Relaxed point defects in Ba2ErBiO6 (C2/m)

Each is one defect in a periodic cell, named by the atoms that it adds and removes. Nearby atoms may have rearranged, and its site needn't be the most stable one. Unless it was free, the lattice is the bulk crystal's, which may come from another functional.

Cr in place of one Bi atom (Ba12Bi5CrEr6O36, charge +1), loosely relaxed in r2SCAN:
60
Lattice="10.4661 0 0.0008 5.2331 -9.0648 0.0004 -3.4364 0 -9.8983" pbc="T T T"
Er 7.017 -6.042 -9.885
O 3.678 -9.014 -8.805
O 3.679 -3.076 -8.805
Ba 8.793 -9.022 -8.634
Ba 3.467 -6.039 -8.638
O 9.038 -6.041 -8.573
Ba 8.796 -3.063 -8.632
O 6.299 -7.592 -8.529
O 11.325 -7.365 -8.466
O 0.857 -4.715 -8.466
O 6.305 -4.489 -8.53
O 1.009 -1.518 -8.526
O 6.232 -1.497 -8.525
Bi 5.273 -9.063 -7.422
Cr 10.507 -6.045 -7.42
Bi 5.273 -3.022 -7.422
O 9.685 -7.364 -6.381
O 9.682 -4.713 -6.377
O 4.236 -7.595 -6.316
O 1.502 -6.038 -6.275
O 4.243 -4.492 -6.315
O -0.921 -1.52 -6.318
O 4.306 -1.5 -6.321
Ba 12.218 -9.025 -6.206
Ba 7.082 -6.042 -6.211
Ba 1.752 -3.066 -6.212
O 6.867 -9.006 -6.038
O 6.866 -3.066 -6.038
Er 3.532 -6.043 -4.956
Er 8.753 -9.063 -4.945
Er 8.754 -3.023 -4.946
O 10.658 -9.04 -3.879
O 5.429 -6.046 -3.901
O 10.659 -3.05 -3.878
Ba 10.514 -6.045 -3.757
Ba 5.244 -9.054 -3.71
Ba 5.247 -3.032 -3.712
O 13.172 -7.568 -3.626
O 8.012 -7.509 -3.598
O 8.004 -4.571 -3.595
O 2.712 -4.511 -3.628
O 2.768 -1.527 -3.583
O 8.005 -1.488 -3.583
Bi 12.225 -9.064 -2.473
Bi 6.992 -6.043 -2.472
Bi 1.759 -3.021 -2.473
O 0.743 -1.531 -1.365
O 5.983 -1.493 -1.363
O 11.27 -7.573 -1.317
O 5.98 -7.515 -1.35
O 5.972 -4.576 -1.349
O 11.275 -4.516 -1.321
Ba 8.735 -9.051 -1.233
Ba 3.474 -6.044 -1.187
Ba 8.736 -3.032 -1.234
O 13.79 -9.034 -1.066
O 3.325 -3.044 -1.067
O 8.556 -6.039 -1.047
Er 15.696 -9.063 0
Er 5.229 -3.025 0.001

Cr in place of one Bi atom (Ba12Bi5CrEr6O36, charge -1, atomic moments summing to 1.8 μB), loosely relaxed in r2SCAN:
60
Lattice="10.4661 0 0.0008 5.2331 -9.0648 0.0004 -3.4364 0 -9.8983" pbc="T T T"
Er 12.259 -9.05 -9.874
Er 7.04 -6.053 -9.884
Er 1.791 -3.051 -9.877
O 3.715 -9.003 -8.835
O 3.705 -3.074 -8.838
Ba 8.854 -8.957 -8.631
O 11.387 -7.485 -8.571
Ba 3.402 -6.065 -8.611
O 8.983 -6.039 -8.629
Ba 8.833 -3.139 -8.6
O 6.335 -7.612 -8.525
O 0.906 -4.664 -8.514
O 6.303 -4.502 -8.535
O 1.01 -1.522 -8.526
O 6.267 -1.54 -8.531
Cr 10.506 -6.05 -7.43
Bi 5.275 -3.036 -7.43
Bi 0.051 0 -7.428
Ba 12.19 -8.957 -6.255
O 4.258 -7.599 -6.321
O 9.654 -7.435 -6.343
O 9.632 -4.619 -6.288
O 4.229 -4.49 -6.328
O -0.944 -1.492 -6.322
O 4.314 -1.517 -6.328
O 1.581 -6.057 -6.224
Ba 7.147 -6.038 -6.244
Ba 1.703 -3.148 -6.232
O 6.852 -9.022 -6.016
O 6.841 -3.094 -6.02
Er 8.767 -9.051 -4.98
Er 3.513 -6.05 -4.975
Er 8.763 -3.051 -4.983
O 10.663 -9.035 -3.886
O 5.454 -6.031 -3.924
Ba 10.508 -6.04 -3.869
O 10.658 -2.997 -3.868
Ba 5.254 -3.048 -3.717
Ba 0.01 -0.001 -3.71
O 13.204 -7.582 -3.613
O 8.027 -7.514 -3.597
O 8.017 -4.554 -3.555
O 2.715 -4.498 -3.645
O 2.803 -1.523 -3.56
O 7.995 -1.5 -3.587
Bi 6.997 -6.053 -2.478
Bi 1.767 -3.019 -2.475
Bi 6.994 -0.014 -2.482
O 5.976 -7.544 -1.398
O 5.97 -4.586 -1.361
O 0.764 -1.535 -1.372
O 5.958 -1.511 -1.398
O 11.283 -7.601 -1.309
O 11.257 -4.517 -1.34
Ba 8.74 -9.053 -1.242
Ba 8.749 -3.03 -1.245
Ba 3.489 -6.072 -1.099
O 3.331 -3.064 -1.07
O 8.569 -0.042 -1.092
O 8.54 -6.071 -1.032

Cr in place of one Bi atom (Ba12Bi5CrEr6O36, charge -3, atomic moments summing to 3.7 μB), loosely relaxed in r2SCAN:
60
Lattice="10.4661 0 0.0008 5.2331 -9.0648 0.0004 -3.4364 0 -9.8983" pbc="T T T"
Er 1.801 -9.042 -9.853
Er 7.021 -6.025 -9.876
Er 1.775 -3.055 -9.864
O 3.758 -9.017 -8.87
O 3.738 -3.07 -8.876
O 8.916 -6.032 -8.739
Ba 8.839 -8.905 -8.599
Ba 3.357 -6.041 -8.585
Ba 8.845 -3.166 -8.575
O 6.311 -7.584 -8.499
O 11.451 -7.49 -8.537
O 0.96 -4.6 -8.534
O 6.321 -4.465 -8.499
O 1.056 -1.491 -8.502
O 6.317 -1.528 -8.476
Bi 5.273 -9.062 -7.422
Cr 10.506 -6.04 -7.421
Bi 5.273 -3.01 -7.422
O 4.22 -1.535 -6.366
O 4.228 -7.59 -6.342
O 9.563 -7.493 -6.309
Ba 7.189 -6.039 -6.263
O 9.583 -4.604 -6.307
O 4.231 -4.471 -6.348
Ba 1.699 -3.167 -6.264
O -0.967 -1.498 -6.346
Ba 12.173 -8.908 -6.247
O 1.63 -6.032 -6.106
O 6.788 -9.01 -5.974
O 6.806 -3.064 -5.967
Er 8.745 -9.041 -4.991
Er 3.524 -6.025 -4.967
Er 8.771 -3.054 -4.982
O 5.526 -6.027 -3.984
O 5.419 -0.031 -4.017
Ba 10.521 -6.064 -3.866
O 10.721 -3.045 -3.939
Ba 5.209 -9.055 -3.697
Ba 5.243 -3.006 -3.689
O 13.307 -7.517 -3.603
O 2.795 -4.477 -3.58
O 8.137 -1.565 -3.552
O 8.053 -7.531 -3.534
O 8.057 -4.57 -3.54
O 2.802 -1.518 -3.534
Bi 6.99 -6.044 -2.473
Bi 1.759 -3.011 -2.474
Bi 6.991 -0.013 -2.473
O 5.94 -7.538 -1.414
O 5.915 -4.576 -1.405
O 11.194 -4.484 -1.369
O 5.854 -1.572 -1.398
O 0.706 -1.526 -1.41
O 11.135 -7.524 -1.337
Ba 8.735 -3.008 -1.256
Ba 8.774 -9.059 -1.249
Ba 3.464 -6.067 -1.08
O 8.457 -6.019 -0.964
O 3.259 -3.039 -1.004
O 8.565 -0.026 -0.931

Cr in place of one Bi atom (Ba12Bi5CrEr6O36, charge -2, atomic moments summing to 2.6 μB), loosely relaxed in r2SCAN:
60
Lattice="10.4661 0 0.0008 5.2331 -9.0648 0.0004 -3.4364 0 -9.8983" pbc="T T T"
Er 12.256 -9.049 -9.871
Er 7.046 -6.049 -9.887
Er 1.787 -3.049 -9.873
O 3.721 -9.003 -8.852
O 3.719 -3.069 -8.848
O 8.911 -6.041 -8.706
Ba 8.86 -8.909 -8.593
O 11.404 -7.496 -8.574
Ba 3.362 -6.05 -8.578
O 0.95 -4.605 -8.564
Ba 8.859 -3.191 -8.593
O 6.321 -7.611 -8.523
O 6.305 -4.488 -8.541
O 1.029 -1.5 -8.527
O 6.277 -1.536 -8.518
Cr 10.51 -6.051 -7.431
Bi 5.28 -3.033 -7.428
Bi 0.044 -0.002 -7.428
Ba 12.165 -8.907 -6.264
O 4.253 -7.611 -6.317
O 9.607 -7.498 -6.295
Ba 7.195 -6.053 -6.275
O 9.616 -4.604 -6.284
O 4.244 -4.489 -6.327
Ba 1.697 -3.198 -6.265
O -0.959 -1.499 -6.342
O 4.298 -1.537 -6.324
O 1.649 -6.06 -6.15
O 6.834 -9.037 -6.002
O 6.84 -3.097 -6.007
Er 8.768 -9.05 -4.985
Er 3.51 -6.05 -4.971
Er 8.771 -3.051 -4.983
O 10.686 -9.053 -3.903
O 5.489 -6.03 -3.948
Ba 10.519 -6.05 -3.912
O 10.689 -2.989 -3.907
Ba 5.251 -3.042 -3.718
Ba 0.009 -0.002 -3.718
O 13.24 -7.593 -3.586
O 8.031 -7.536 -3.565
O 2.753 -4.5 -3.611
O 8.023 -1.507 -3.561
O 8.048 -4.56 -3.548
O 2.822 -1.527 -3.536
Bi 6.998 -6.049 -2.479
Bi 1.763 -3.02 -2.48
Bi 6.996 -0.015 -2.478
O 5.947 -7.539 -1.41
O 5.965 -4.564 -1.39
O 11.217 -4.507 -1.373
O 0.735 -1.529 -1.398
O 5.945 -1.507 -1.415
O 11.243 -7.599 -1.346
Ba 8.747 -9.056 -1.237
Ba 8.748 -3.035 -1.241
Ba 3.472 -6.046 -1.05
O 3.305 -3.051 -1.052
O 8.543 -0.042 -1.055
O 8.503 -6.076 -1.007

Cr in place of one Bi atom (Ba12Bi5CrEr6O36, atomic moments summing to 0.9 μB), loosely relaxed in r2SCAN:
60
Lattice="10.4661 0 0.0008 5.2331 -9.0648 0.0004 -3.4364 0 -9.8983" pbc="T T T"
Er 12.253 -9.044 -9.873
Er 7.006 -6.042 -9.891
Er 1.786 -3.042 -9.873
O 3.704 -9.017 -8.83
O 3.705 -3.079 -8.832
Ba 8.829 -8.992 -8.62
Ba 3.412 -6.043 -8.628
Ba 8.832 -3.094 -8.617
O 6.326 -7.585 -8.513
O 11.363 -7.43 -8.517
O 9.065 -6.042 -8.548
O 0.896 -4.653 -8.52
O 6.334 -4.494 -8.512
O 1.023 -1.498 -8.522
O 6.242 -1.516 -8.524
Bi 5.273 -9.05 -7.422
Cr 10.507 -6.045 -7.422
Bi 5.272 -3.033 -7.422
O 4.211 -7.59 -6.332
O 9.651 -7.433 -6.327
O 1.479 -6.04 -6.296
O 9.646 -4.653 -6.325
O 4.219 -4.499 -6.331
O -0.931 -1.503 -6.321
O 4.288 -1.522 -6.323
Ba 12.182 -8.993 -6.225
Ba 7.137 -6.042 -6.217
Ba 1.716 -3.093 -6.226
O 6.841 -9.004 -6.013
O 6.841 -3.066 -6.014
Er 8.76 -9.042 -4.971
Er 3.542 -6.043 -4.952
Er 8.76 -3.042 -4.97
O 10.65 -9.055 -3.867
O 5.438 -6.049 -3.918
O 10.651 -3.04 -3.866
Ba 10.498 -6.041 -3.817
Ba 5.242 -3.015 -3.703
Ba 0.008 -0.005 -3.702
O 13.163 -7.57 -3.639
O 8.019 -7.512 -3.576
O 8.008 -4.568 -3.578
O 2.706 -4.508 -3.639
O 2.767 -1.522 -3.576
O 8.008 -1.492 -3.576
Bi 6.992 -6.042 -2.473
Bi 1.758 -3.017 -2.473
Bi 6.992 -0.001 -2.473
O 5.975 -7.516 -1.367
O 5.964 -4.572 -1.371
O 0.741 -1.527 -1.37
O 5.983 -1.497 -1.37
O 11.276 -7.575 -1.307
O 11.284 -4.513 -1.307
Ba 8.74 -3.014 -1.245
Ba 3.508 -0.003 -1.242
O 13.799 -9.042 -1.079
Ba 3.484 -6.044 -1.128
O 3.333 -3.03 -1.08
O 8.545 -6.035 -1.028

Cr in place of one Bi atom (Ba12Bi5CrEr6O36, charge +2, atomic moments summing to 0.8 μB), loosely relaxed in r2SCAN:
60
Lattice="10.4661 0 0.0008 5.2331 -9.0648 0.0004 -3.4364 0 -9.8983" pbc="T T T"
O 3.652 -9.028 -8.784
O 3.627 -3.062 -8.773
Ba 3.529 -6.038 -8.658
Ba 3.539 -0.032 -8.663
O 6.276 -7.581 -8.557
O 8.947 -6.05 -8.625
O 6.242 -4.488 -8.571
Ba 8.766 -3.004 -8.645
O 0.758 -4.758 -8.473
O 0.983 -1.516 -8.543
O 6.199 -1.491 -8.545
O 11.304 -7.317 -8.425
Bi 5.275 -9.056 -7.425
Bi 5.263 -3.024 -7.427
Cr 10.667 -6.051 -7.283
O 9.671 -7.327 -6.449
O 9.708 -4.759 -6.406
O 4.247 -7.592 -6.31
O 4.252 -4.491 -6.301
O -0.904 -1.519 -6.308
O 4.318 -1.5 -6.312
O 1.547 -6.032 -6.228
Ba 7.072 -6.031 -6.216
Ba 1.782 -2.997 -6.189
Ba 7.024 -0.035 -6.184
O 6.889 -9.01 -6.073
O 6.892 -3.06 -6.081
Er 8.75 -9.058 -4.945
Er 3.563 -6.042 -4.93
Er 8.759 -3.03 -4.944
O 10.65 -9.033 -3.886
O 5.425 -6.05 -3.892
O 10.65 -3.065 -3.868
Ba 10.506 -6.041 -3.677
Ba 5.251 -3.016 -3.712
Ba 0.016 -0.003 -3.711
O 13.166 -7.571 -3.635
O 8.002 -7.502 -3.615
O 7.985 -4.57 -3.614
O 2.713 -4.508 -3.628
O 2.741 -1.525 -3.617
O 7.986 -1.487 -3.616
Bi 6.987 -6.042 -2.48
Bi 1.757 -3.019 -2.476
Bi 6.984 0 -2.482
O 0.748 -1.53 -1.351
O 5.995 -1.497 -1.35
O 11.254 -7.578 -1.334
O 5.989 -7.512 -1.344
O 5.975 -4.581 -1.344
O 11.288 -4.516 -1.308
Ba 8.724 -9.062 -1.246
Ba 3.475 -6.054 -1.21
Ba 8.718 -3.021 -1.243
O 13.788 -9.027 -1.082
O 8.559 -6.035 -1.088
O 3.319 -3.031 -1.081
Er 15.686 -9.061 -0.015
Er 10.425 -6.04 -0.017
Er 5.207 -3.028 -0.017
